Relaxed crystal structures

LuBi2O4Cl (P4/mmm), relaxed in r2SCAN+rVV10:
{"group": "P4/mmm", "cell": {"a": 3.817, "c": 8.844}, "sites": [["Lu", "1a", 0, 0, 0], ["Bi", "2h", 0.5, 0.5, 0.2786], ["O", "4i", 0, 0.5, 0.1516], ["Cl", "1b", 0, 0, 0.5]]}

Bi2HfO2(O2)Se (Pc), relaxed in r2SCAN+rVV10:
{"group": "Pc", "cell": {"a": 11.817, "b": 3.601, "c": 6.637, "beta": 100.09}, "sites": [["Hf", "2a", 0.155, 0.25, 0.189], ["Bi", "2a", 0.8151, 0.876, 0.796], ["Bi", "2a", 0.4235, 1.2422, 0.9534], ["O", "2a", 0.0621, 0.2481, 0.5581], ["O", "2a", 1.0086, 0.7569, 0.8437], ["O", "2a", 0.184, 0.7458, 0.3864], ["O", "2a", 0.3304, 0.2408, 0.2545], ["Se", "2a", 0.5841, -0.2511, 0.1818]]}

Bi2HfO2(O2)Se (Pc), relaxed in r2SCAN+rVV10:
{"group": "Pc", "cell": {"a": 8.849, "b": 5.32, "c": 5.334, "beta": 93.86}, "sites": [["Hf", "2a", 0.155, 0.7725, 0.189], ["Bi", "2a", 0.8576, 0.7495, 0.707], ["Bi", "2a", 0.4345, 0.738, 0.7144], ["O", "2a", 0.01, -0.0505, 0.4538], ["O", "2a", 0.9727, 0.4331, 0.5499], ["O", "2a", 0.2642, 0.5102, 0.4404], ["O", "2a", 0.287, 1.0174, 0.4517], ["Se", "2a", 0.6204, 0.7493, 0.2288]]}

TlBi2O4Br (Pba2), relaxed in r2SCAN+rVV10:
{"group": "Pba2", "cell": {"a": 5.403, "b": 5.46, "c": 9.732}, "sites": [["Tl", "2a", 0, 0, 0], ["Bi", "2a", 0, 0, 0.4372], ["Bi", "2b", 0, 0.5, 0.7162], ["Br", "2b", 0, 0.5, 0.245], ["O", "4c", 0.196, 0.3082, 0.5544], ["O", "4c", 0.2499, 0.7136, 0.8216]]}

TlBi2O4Br (P4/nbm), relaxed in r2SCAN+rVV10:
{"group": "P4/nbm", "origin": 2, "cell": {"a": 5.475, "c": 9.197}, "sites": [["Tl", "2c", 0.75, 0.25, 0], ["Bi", "4g", 0.25, 0.25, 0.2705], ["Br", "2d", 0.75, 0.25, 0.5], ["O", "8m", 0.0165, 0.9835, 0.1519]]}

TlBi2O4Br (P4/nmm), relaxed in r2SCAN+rVV10:
{"group": "P4/nmm", "origin": 2, "cell": {"a": 3.898, "c": 18.434}, "sites": [["Tl", "2c", 0.25, 0.25, 0.0634], ["Bi", "2c", 0.25, 0.25, 0.7966], ["Bi", "2c", 0.25, 0.25, 0.5675], ["Br", "2c", 0.25, 0.25, 0.346], ["O", "2a", 0.75, 0.25, 0], ["O", "4f", 0.75, 0.25, 0.1513], ["O", "2b", 0.75, 0.25, 0.5]]}
